Relaxed crystal structures

W3Ge (P4/nmm), relaxed in r2SCAN:
{"group": "P4/nmm", "origin": 2, "cell": {"a": 3.211, "c": 12.059}, "sites": [["Ge", "2c", 0.25, 0.25, 0.0655], ["W", "2c", 0.25, 0.25, 0.8256], ["W", "2c", 0.25, 0.25, 0.3066], ["W", "2c", 0.25, 0.25, 0.564]]}

W3Ga (P4/nmm), relaxed in r2SCAN:
{"group": "P4/nmm", "origin": 2, "cell": {"a": 3.21, "c": 12.09}, "sites": [["Ga", "2c", 0.25, 0.25, 0.0588], ["W", "2c", 0.25, 0.25, 0.8163], ["W", "2c", 0.25, 0.25, 0.3035], ["W", "2c", 0.25, 0.25, 0.5626]]}

W3Re (Cmmm), relaxed in r2SCAN:
{"group": "Cmmm", "cell": {"a": 3.145, "b": 4.462, "c": 8.907}, "sites": [["Re", "2a", 0, 0, 0], ["W", "4l", 0, 0.5, 0.2478], ["W", "2d", 0, 0, 0.5]]}

W3Ga (Pmna), relaxed in r2SCAN:
{"group": "Pmna", "cell": {"a": 4.486, "b": 8.856, "c": 6.286}, "sites": [["Ga", "4h", 0, 0.1238, 0.125], ["W", "4h", 0, 0.1241, 0.6295], ["W", "4h", 0, 0.3726, 0.3782], ["W", "4h", 0, 0.3749, 0.879]]}

W3Ga (Pmma), relaxed in r2SCAN:
{"group": "Pmma", "cell": {"a": 4.377, "b": 3.265, "c": 8.647}, "sites": [["Ga", "2e", 0.25, 0, 0.1422], ["W", "2f", 0.25, 0.5, 0.9007], ["W", "2e", 0.25, 0, 0.6373], ["W", "2f", 0.25, 0.5, 0.3806]]}

W3Al (P4/nmm), relaxed in r2SCAN:
{"group": "P4/nmm", "origin": 2, "cell": {"a": 3.189, "c": 12.243}, "sites": [["Al", "2c", 0.25, 0.25, 0.061], ["W", "2c", 0.25, 0.25, 0.8154], ["W", "2c", 0.25, 0.25, 0.3051], ["W", "2c", 0.25, 0.25, 0.5626]]}

W3Ge (P4/mmm), relaxed in r2SCAN:
{"group": "P4/mmm", "cell": {"a": 3.21, "c": 24.108}, "sites": [["W", "1a", 0, 0, 0], ["W", "2h", 0.5, 0.5, 0.064], ["W", "2g", 0, 0, 0.1306], ["Ge", "2h", 0.5, 0.5, 0.1848], ["Ge", "2g", 0, 0, 0.2499], ["W", "2h", 0.5, 0.5, 0.3041], ["W", "2g", 0, 0, 0.3707], ["W", "2h", 0.5, 0.5, 0.4351], ["W", "1b", 0, 0, 0.5]]}

W3Tc (Cmmm), relaxed in r2SCAN:
{"group": "Cmmm", "cell": {"a": 3.139, "b": 4.467, "c": 8.863}, "sites": [["Tc", "2a", 0, 0, 0], ["W", "4l", 0, 0.5, 0.2467], ["W", "2d", 0, 0, 0.5]]}

W3Ge (Cmcm), relaxed in r2SCAN:
{"group": "Cmcm", "cell": {"a": 3.185, "b": 26.234, "c": 3.186}, "sites": [["Ge", "4c", 0, 0.0471, 0.25], ["W", "4c", 0, 0.3981, 0.25], ["W", "4c", 0, 0.1596, 0.25], ["W", "4c", 0, 0.2789, 0.25]]}

W3Pd (P4/nmm), relaxed in r2SCAN:
{"group": "P4/nmm", "origin": 2, "cell": {"a": 3.206, "c": 12.133}, "sites": [["Pd", "2c", 0.25, 0.25, 0.0614], ["W", "2c", 0.25, 0.25, 0.8206], ["W", "2c", 0.25, 0.25, 0.3054], ["W", "2c", 0.25, 0.25, 0.5649]]}
